Relaxed structures: amorphous Ta56Ti25Zr19 oxide

A learned potential made each cell by melting and quenching, and DFT then relaxed it at 0 K.

A cell of the glass, with its volume free (O68Ta16Ti8Zr6), relaxed in r2SCAN+rVV10:
98
Lattice="10.6924 0 0 0 10.6924 0 0 0 10.6924" pbc="T T T"
Zr 3.212 5.281 0.078
O 4.573 6.946 0.093
Ta 1.15 9.187 0.195
Ti 6.385 3.027 0.257
O 9.999 5.814 0.329
O 7.374 1.439 0.386
Ti 9.165 0.744 0.591
O 4.905 1.673 0.577
O 5.379 4.744 0.737
O 2.557 7.931 0.661
Zr 6.154 10.566 1.005
O 2.188 2.084 1.301
Ta 6.294 6.401 1.302
O 0.227 7.933 1.547
O 5.983 8.433 1.548
O 10.169 1.609 1.705
O 1.838 5.332 1.671
Ta 3.973 8.267 1.806
O 1.03 10.214 1.885
O 7.019 3.334 1.999
Ta 0.094 5.905 1.998
O 4.13 10.149 2.062
O 8.219 10.527 2.105
O 7.691 5.959 2.449
O 9.849 4.408 2.684
O 4.767 6.624 2.69
Zr 1.235 1.403 2.932
Ta 8.006 4.151 3.282
O 2.671 7.909 3.28
O 6.036 0.561 3.356
Zr 0.731 8.813 3.432
O 3.128 2.234 3.809
O 10.45 6.866 3.765
Ta 7.894 0.317 3.872
O 8.26 2.255 3.966
O 2.179 10.536 4.042
Ta 4.121 0.171 4.112
O 9.913 10.064 4.1
O 6.471 4.502 4.446
O 0.235 2.172 4.559
Zr 4.032 6.952 4.624
O 4.526 9.131 4.564
O 7.382 9.276 4.628
O 3.427 5.006 4.982
O 8.94 4.372 5.216
Ti 3.791 3.034 5.344
O 0.779 4.956 5.479
O 4.501 1.26 5.626
Ti 9.532 2.492 5.563
O 0.628 8.464 5.557
O 8.727 0.706 5.709
O 7.869 6.469 5.7
Zr 9.958 6.366 5.789
O 5.564 7.094 5.862
Ta 7.002 8.26 6.141
Ti 9.874 9.91 6.066
Ta 7.046 4.666 6.286
O 2.834 7.129 6.273
Ti 2.161 5.251 6.438
O 5.264 3.69 6.533
O 9.043 8.315 6.526
O 2.736 3.442 6.832
O 6.141 9.963 6.932
O 3.19 9.803 6.996
O 7.86 3.132 7.105
O 0.667 10.353 7.089
Ta 1.787 8.59 7.163
O 10.265 2.31 7.294
O 0.736 6.627 7.378
O 9.304 5.314 7.774
O 6.548 5.583 7.843
O 9.058 10.361 7.943
Ta 4.731 10.222 8.111
O 7.107 8.033 8.164
Ti 4.402 3.406 8.272
O 4.516 8.202 8.36
Ti 0.035 0.919 8.505
O 4.076 1.337 8.524
Ta 9.005 3.438 8.707
O 4.221 5.361 8.726
Ta 5.552 6.789 8.977
O 1.502 8.663 8.993
O 5.84 3.087 9.136
Ta 8.532 8.963 9.054
O 1.474 1.524 9.224
Ta 10.663 5.918 9.176
O 0.028 4.015 9.326
O 9.853 7.719 9.405
O 9.341 1.738 9.586
O 1.793 5.975 9.602
O 3.205 3.452 9.891
O 5.377 10.088 9.885
O 7.92 3.905 10.124
O 10.368 10.279 10.188
O 7.04 6.775 10.309
Ta 3.085 1.544 10.467
O 7.854 9.715 10.565
O 2.624 10.389 10.554

A cell of the glass, with its volume free (O71Ta18Ti7Zr6), relaxed in r2SCAN+rVV10:
102
Lattice="10.922 0 0 0 10.922 0 0 0 10.922" pbc="T T T"
O 10.049 0.908 0.266
O 5.298 2.515 0.35
Ta 6.584 3.94 0.253
O 0.697 5.796 0.366
Ta 4.211 6.09 0.445
O 6.343 10.78 0.451
O 2.917 4.264 0.558
O 1.129 10.541 0.57
O 8.709 9.716 0.913
O 6.052 5.61 0.968
Ta 9.855 6.341 0.986
O 0.994 2.534 1.35
O 3.835 10.508 1.359
Zr 9.493 2.422 1.561
Ta 1.3 4.414 1.643
O 10.237 4.39 1.746
O 7.734 3.779 1.76
O 10.54 7.976 1.78
O 7.835 1.349 2.06
Ta 7.327 10.348 2.074
Ta 2.183 10.326 2.201
O 3.838 6.226 2.276
O 8.679 6.227 2.539
O 2.341 8.556 2.655
O 6.887 8.595 2.667
O 4.645 2.516 2.918
O 1.001 5.913 2.995
O 10.3 1.562 3.218
O 6.044 0.245 3.352
Ti 6.396 1.993 3.438
O 2.563 0.763 3.498
O 1.805 3.675 3.487
Zr 0.56 7.891 3.5
O 6.038 4.609 3.596
O 8.75 10.154 3.566
O 0.59 9.97 3.693
Ta 7.897 4.907 3.765
Ti 3.188 2.422 3.874
O 8.102 2.934 4.083
Zr 4.853 6.236 4.052
Ti 7.936 8.257 4.142
Ta 10.193 0.228 4.466
O 9.993 4.69 4.522
O 7.047 6.663 4.491
O 9.681 7.886 4.629
O 4.749 8.153 4.705
Ta 0.828 5.008 4.802
O 2.997 5.559 4.829
O 6.148 2.038 5.283
O 3.807 3.002 5.516
O 0.729 6.801 5.488
O 7.25 9.258 5.585
O 8.766 0.762 5.733
O 0.434 1.237 5.75
O 7.779 4.693 5.783
Zr 7.935 2.586 6.182
O 5.105 5.583 6.215
Ta 5.317 9.162 6.176
O 4.624 10.847 6.153
O 1.407 3.867 6.332
O 10.11 9.791 6.303
Ta 3.376 4.796 6.571
Ti 10.422 8.041 6.634
Zr 4.888 1.782 6.986
O 2.745 1.386 7.192
Ti 6.708 5.18 7.217
Ta 8.225 10.357 7.223
Ta 1.081 2.012 7.303
O 7.132 0.998 7.462
O 9.749 2.9 7.533
O 6.419 3.447 7.496
O 4.467 8.175 7.54
O 8.88 7.885 7.56
O 2.481 5.903 7.735
O 6.553 9.485 7.829
O 3.91 3.569 7.949
O 8.394 5.368 8.109
O 0.692 7.954 8.06
O 6.363 6.611 8.524
O 0.54 0.84 8.785
O 10.92 5.277 8.776
O 9.117 10.345 8.851
Ta 9.494 4.036 9.016
O 4.737 1.603 9.095
Ti 1.326 6.535 9.053
Ti 8.33 7.048 9.216
Ta 5.58 8.333 9.174
O 1.783 3.02 9.252
O 4.475 9.951 9.56
Ta 3.676 3.128 9.843
O 7.802 3.34 9.873
O 7.364 8.368 9.948
O 4.891 4.671 10.002
O 2.752 6.7 10.192
O 9.917 7.677 10.253
O 10.403 3.087 10.396
Ta 0.903 1.601 10.519
O 8.607 5.638 10.604
Zr 10.07 9.786 10.567
Ta 4.692 0.405 10.757
O 2.903 1.488 10.807
O 4.956 7.74 10.869

A cell of the glass, with its volume free (O71Ta18Ti8Zr5), relaxed in r2SCAN+rVV10:
102
Lattice="10.9879 0 0 0 10.9879 0 0 0 10.9879" pbc="T T T"
O 10.982 7.73 0.227
Ta 9.175 0.967 0.335
O 5.735 8.842 0.359
O 10.521 4.3 0.529
O 8.207 2.539 0.822
Ti 0.703 2.994 0.766
O 4.138 3.684 0.914
O 1.182 10.321 0.879
O 6.285 0.411 1.094
Ta 8.388 4.476 1.095
O 6.561 4.858 1.1
O 9.166 6.329 1.06
Ta 4.652 7.742 1.447
O 10.745 1.596 1.627
O 3.167 8.755 1.61
O 8.891 0.076 2.137
Ti 10.329 7.356 2.066
O 1.773 3.708 2.241
O 4.197 6.016 2.412
Ta 3.668 4.264 2.634
Ta 1.847 9.814 2.57
O 0.303 6.011 2.71
Zr 6.942 0.622 2.921
O 8.944 4.358 2.876
O 0.631 8.588 2.951
O 5.347 8.308 3.132
O 9.099 8.021 3.266
Zr 10.195 0.975 3.549
O 1.165 0.294 3.662
O 5.15 0.306 3.698
O 4.866 3.268 3.753
O 8.242 1.924 3.866
Zr 0.767 4.669 4.031
O 10.703 2.86 4.175
O 3.124 9.806 4.216
O 7.172 9.914 4.189
O 2.771 4.584 4.401
Ti 5.114 9.625 4.362
Ta 8.791 3.63 4.75
O 7.164 4.555 4.807
Ta 8.443 8.647 4.894
O 9.775 10.279 4.867
O 7.305 7.207 5.146
O 2.821 1.834 5.245
O 1.316 6.304 5.395
O 10.131 5.014 5.474
O 4.619 6.195 5.538
Ta 2.176 0.019 5.578
Ta 4.235 3.03 5.577
O 10.124 7.795 5.979
Ta 6.388 5.771 6.107
O 1.294 9.326 6.143
O 5.422 1.765 6.168
O 5.236 9.214 6.152
O 0.48 0.685 6.343
O 8.863 2.596 6.309
Ti 2.914 5.955 6.285
Ti 10.846 6.29 6.683
Ta 10.565 9.914 6.666
O 2.975 4.156 6.768
O 5.513 4.126 6.871
O 8.503 9.289 6.926
O 3.311 10.887 7.028
O 7.919 5.177 7.273
O 6.446 7.125 7.607
O 1.658 5.936 7.785
O 3.713 7.243 7.766
Ti 5.167 8.553 7.794
O 0.378 3.539 7.919
O 9.609 0.177 7.978
Zr 9.875 2.171 8.045
Zr 6.338 2.472 7.966
O 3.11 2.248 8.327
O 10.118 6.228 8.473
O 10.691 9.019 8.471
Ta 2.076 3.856 8.667
O 5.467 0.848 8.789
O 8.111 2.489 8.759
Ta 7.912 6.236 8.842
O 6.636 9.47 8.805
Ta 3.378 0.441 8.921
Ta 8.565 9.678 8.916
O 4.277 9.584 9.082
O 3.643 4.885 9.262
Ti 2.78 6.695 9.35
O 1.577 10.892 9.27
O 5.745 3.388 9.64
O 8.532 7.895 9.577
O 6.342 6.047 9.842
O 2.085 8.252 9.854
O 7.751 0.141 10.114
O 8.696 4.984 10.088
O 1.273 5.561 10.079
O 10.36 1.845 10.164
Ta 0.669 9.46 10.182
O 1.814 2.957 10.365
Ti 10.519 6.012 10.375
Ta 5.762 10.572 10.407
Ta 5.122 4.777 10.619
O 9.822 10.134 10.552
O 4.002 0.369 10.751
O 4.045 6.622 10.89

A cell of the glass, with its volume free (O68Ta16Ti8Zr6), relaxed in r2SCAN+rVV10:
98
Lattice="10.9954 0 0 0 10.9954 0 0 0 10.9954" pbc="T T T"
O 7.402 1.196 0.018
Ta 8.999 2.445 0.039
O 0.896 6.845 0.093
O 7.753 9.732 0.086
O 7.673 3.854 0.244
Ta 5.656 4.037 0.334
O 2.874 8.938 0.321
O 8.916 7.421 0.618
Ti 10.522 10.655 0.59
O 10.493 3.464 0.703
Zr 4.123 6.99 0.725
Ta 3.063 10.786 0.723
Ti 1.009 4.977 0.772
O 1.191 0.378 0.911
O 5.079 10.528 0.888
Ta 10.632 7.698 1.421
Ta 6.778 10.906 1.376
O 9.662 1.226 1.49
O 5.727 5.639 1.515
O 2.648 5.878 1.706
O 4.998 3.068 1.779
O 1.813 3.558 1.756
O 10.812 5.745 1.877
O 9.996 9.578 1.872
Zr 0.227 2.372 2.415
O 3.357 0.507 2.48
O 4.692 7.728 2.499
O 1.221 8.256 2.574
O 6.67 1.277 2.755
O 7.08 9.793 2.955
Ti 5.638 6.413 3.288
Zr 2.609 4.8 3.42
O 10.003 7.491 3.453
O 0.988 0.871 3.553
O 7.472 6.426 3.552
Zr 5.25 2.755 3.714
O 4.661 4.869 3.819
O 0.741 3.983 3.898
O 9.904 2.291 4.021
Ti 2.741 0.929 4.115
O 3.228 2.771 4.171
Ta 0.735 8.068 4.374
Ta 6.675 10.947 4.43
O 1.891 6.308 4.598
O 5.006 0.856 4.652
Ta 8.892 6.541 4.777
O 10.902 9.696 4.754
O 6.788 3.087 4.972
O 9.206 4.749 5.089
O 5.326 7.158 5.083
Zr 10.45 0.581 5.214
O 2.619 10.447 5.162
O 8.159 0.743 5.278
Ta 10.721 3.524 5.4
O 10.666 6.945 5.742
O 0.873 2.023 5.81
O 6.466 9.694 5.772
O 7.902 7.35 6.143
O 1.845 8.254 6.162
Ta 6.072 7.935 6.515
O 9.53 2.404 6.634
Ta 7.48 2.46 6.584
Ti 1.296 6.524 6.701
O 0.47 4.582 6.901
Ta 2.901 9.876 6.967
O 10.557 0.004 7.184
O 4.449 8.953 7.188
O 7.727 4.171 7.342
O 5.822 2.14 7.427
O 2.711 5.457 7.397
O 3.4 0.63 7.477
O 5.642 6.69 7.863
O 8.067 1 8.03
Ti 10.075 1.319 8.225
Ta 1.632 3.744 8.295
O 0.779 7.129 8.346
O 3.49 3.305 8.445
O 0.724 2.163 8.586
O 1.901 9.602 8.583
Zr 4.297 5.539 8.705
O 7.637 9.051 8.686
Ta 4.54 1.531 8.787
O 5.764 0.044 9.085
Ti 7.921 4.613 9.086
O 9.215 3.14 9.275
O 8.362 6.338 9.255
Ti 7.496 10.821 9.329
O 6.141 4.664 9.38
O 3.267 7.125 9.616
Ta 1.596 8.116 9.723
O 1.303 4.576 9.865
O 9.698 0.65 10.008
O 3.295 0.741 10.172
Ta 7.659 7.865 10.227
O 5.224 2.49 10.263
O 4.114 5.053 10.696
O 5.925 7.521 10.666
O 0.105 9.061 10.704

A cell of the glass, with its volume free (O71Ta18Ti7Zr6), relaxed in r2SCAN+rVV10:
102
Lattice="11.0543 0 0 0 11.0543 0 0 0 11.0543" pbc="T T T"
O 4.217 2.222 0.142
Zr 5.234 4.239 0.091
O 6.126 0.39 0.161
O 5.005 6.364 0.154
O 6.273 8.479 0.219
O 7.189 5.373 0.313
O 2.937 4.224 0.496
Ta 9.137 5.498 0.534
Zr 1.83 5.94 0.47
Ta 10.273 2.014 0.598
Ti 4.423 8.025 0.743
O 9.579 3.776 1.047
O 1.055 1.871 1.297
O 2.253 9.688 1.358
Ta 5.394 1.452 1.543
O 9.211 9.089 1.516
O 5.918 3.231 1.727
O 2.913 7.11 1.9
O 9.264 1.418 2.095
O 1.102 5.007 2.277
O 9.1 6.281 2.422
O 4.694 8.864 2.433
O 3.888 1.02 2.651
O 6.695 0.83 2.756
Ta 2.706 8.735 2.98
Ta 8.614 8.223 3.069
Ta 8.379 0.493 3.492
O 7.003 7.312 3.462
O 9.948 3.912 3.613
O 0.981 8.292 3.564
O 7.554 9.742 3.66
O 10.077 10.601 3.795
Ta 0.753 4.473 3.974
Ti 8.866 5.228 4.128
O 2.346 10.388 4.086
O 4.761 5.086 4.192
O 7.357 4.248 4.274
Ta 3.76 0.695 4.546
O 1.711 2.875 4.521
Zr 5.781 8.559 4.504
O 3.712 7.917 4.609
O 9.7 8.185 4.573
Ti 0.344 9.724 4.616
O 5.056 2.181 4.754
O 2.071 5.648 4.772
O 4.96 10.467 4.858
O 8.036 1.487 5.013
O 10.594 5.738 5.014
Ta 5.745 3.821 5.231
Ta 3.719 6.14 5.464
O 0.721 0.141 5.745
O 10.483 2.472 5.701
O 8.353 6.266 5.91
O 5.61 6.821 5.976
O 6.901 8.947 6.147
Ti 1.086 2.152 6.175
O 3.068 1.176 6.377
Ta 10.109 7.172 6.386
O 0.225 8.822 6.366
Ti 8.873 2.096 6.536
O 4.186 4.274 6.458
O 6.835 3.685 6.844
O 9.688 0.558 7.218
Ta 7.086 7.371 7.158
O 1.335 3.729 7.287
O 3.073 6.365 7.261
Ti 0.416 10.456 7.472
O 9.405 3.606 7.606
O 8.897 7.941 7.647
O 10.978 6.206 7.692
O 1.017 1.158 7.942
O 7.745 1.681 8.105
Ta 3.08 4.638 8.11
Ta 2.994 0.793 8.328
O 2.072 9.973 8.446
O 4.725 0.094 8.488
Ta 7.661 3.894 8.63
O 7.014 5.776 8.554
Zr 10.978 4.531 8.796
O 6.252 8.148 8.767
O 10.324 10.017 8.821
O 2.998 2.594 8.97
Ta 9.065 0.593 9.074
O 4.488 4.728 9.249
O 1.798 5.251 9.429
O 7.955 10.218 9.643
O 9.111 4.827 9.68
Zr 5.881 10.097 9.79
O 6.542 3.253 9.94
O 9.168 2.274 10.016
O 0.57 3.043 10.238
O 2.349 0.519 10.315
Ti 6.706 6.951 10.308
Ta 2.125 9.493 10.504
O 8.564 7.303 10.585
O 2.743 7.64 10.6
Zr 9.586 9.075 10.61
O 4.132 9.525 10.615
O 0.444 8.68 10.683
O 10.085 0.217 10.874
Ta 2.283 2.425 10.991
O 10.924 5.974 11.049

A cell of the glass, with its volume free (O68Ta16Ti8Zr6), relaxed in r2SCAN+rVV10:
98
Lattice="10.724 0 0 0 10.724 0 0 0 10.724" pbc="T T T"
O 4.512 1.307 0.052
O 9.238 9.42 0.154
Zr 8.969 0.792 0.485
O 7.659 4.491 0.487
O 0.373 0.753 0.609
Zr 2.176 6.457 0.579
O 4.672 4.076 0.912
O 2.879 10.311 1.031
Ta 10.141 7.903 1.051
O 2.558 2.23 1.325
O 6.79 8.563 1.317
O 0.105 6.046 1.427
O 1.319 8.309 1.44
O 7.215 1.792 1.558
O 9.717 2.62 1.62
Ti 4.103 1.069 1.972
Ta 8.013 3.495 1.983
O 3.1 5.88 2.23
O 5.774 6.551 2.342
Zr 0.838 1.908 2.398
O 5.596 10.683 2.527
O 8.796 0.188 2.604
Ta 4.795 5.05 2.552
O 3.878 8.492 2.569
O 9.393 8.149 2.7
O 1.167 3.939 2.85
Ta 2.264 9.431 2.857
O 8.974 4.916 3.039
O 4.558 2.465 3.084
O 0.428 10.187 3.068
O 2.779 0.507 3.248
Ti 7.108 0.825 3.244
O 6.559 4.08 3.241
Ta 0.135 5.359 3.248
Zr 5.703 8.529 3.213
O 0.967 6.949 3.843
O 8.316 2.575 3.946
Ta 9.553 9.748 4.044
O 7.489 9.776 4.284
O 0.567 2.049 4.359
O 4.443 4.743 4.493
O 6.246 1.284 4.838
Ti 5.24 2.914 4.781
O 5.282 7.289 4.773
O 2.355 8.94 4.765
Ta 8.242 4.239 4.926
O 10.175 5.055 5.144
O 7.734 6.165 5.106
O 4.916 9.777 5.093
O 9.816 8.19 5.325
O 10.095 0.114 5.43
Ti 1.397 7.47 5.555
O 2.641 6.246 5.767
Ti 4.455 6.182 5.778
O 6.61 3.759 5.904
Ti 6.468 10.364 6.063
Ta 0.651 1.567 6.158
O 2.234 0.692 6.392
O 4.39 2.739 6.351
Ta 8.413 7.423 6.371
O 9.105 3.429 6.54
Zr 3.481 9.82 6.588
O 7.001 8.569 6.66
O 1.101 3.426 6.771
O 7.696 0.751 7.002
O 1.618 8.773 7.051
Ta 10.564 4.734 7.187
O 0.519 6.574 7.19
O 4.16 7.889 7.202
O 5.294 5.623 7.411
O 5.251 10.53 7.419
O 8.742 5.923 7.496
O 10.266 1.395 7.706
Ta 5.551 3.501 7.741
Ti 8.578 2.021 7.903
O 9.269 8.422 8.061
O 7.311 3.861 8.444
Ta 0.358 8.328 8.416
O 5.778 1.849 8.608
Ta 4.968 7.173 8.72
O 4.21 3.982 8.973
O 10.149 4.467 8.99
O 3.396 10.335 8.964
O 0.785 9.959 9.268
Ti 5.308 0.239 9.367
O 2.213 2.043 9.432
O 6.79 6.795 9.357
Zr 8.329 5.274 9.494
O 5.555 8.866 9.459
O 8.684 1.962 9.706
O 3.647 6.821 9.948
O 0.663 7.299 9.948
O 7.111 10.546 10.132
Ta 2.045 0.329 10.189
Ta 7.373 8.582 10.363
Ta 3.289 3.293 10.492
O 1.998 4.601 10.614
O 8.777 7.027 10.694
